Relaxed surfaces of HfBi (P4/nmm)

Miller indices refer to the conventional cell with roughly a = 3.7 Å, c = 7.2 Å. A slab's termination, or an adsorbate's site, needn't be the most stable one. Unless it was free, the lattice is the bulk crystal's, which may come from another functional.

A (001) slab (4 Bi and 4 Hf atoms), relaxed in r2SCAN+D4:
8
Lattice="3.7865 0 0 0 3.7865 0 0 0 26.9258" pbc="T T F"
Bi 2.84 2.84 7.491
Hf 0.947 0.947 8.877
Hf 2.84 2.84 10.589
Bi 0.947 0.947 11.974
Bi 2.84 2.84 14.952
Hf 0.947 0.947 16.337
Hf 2.84 2.84 18.048
Bi 0.947 0.947 19.435
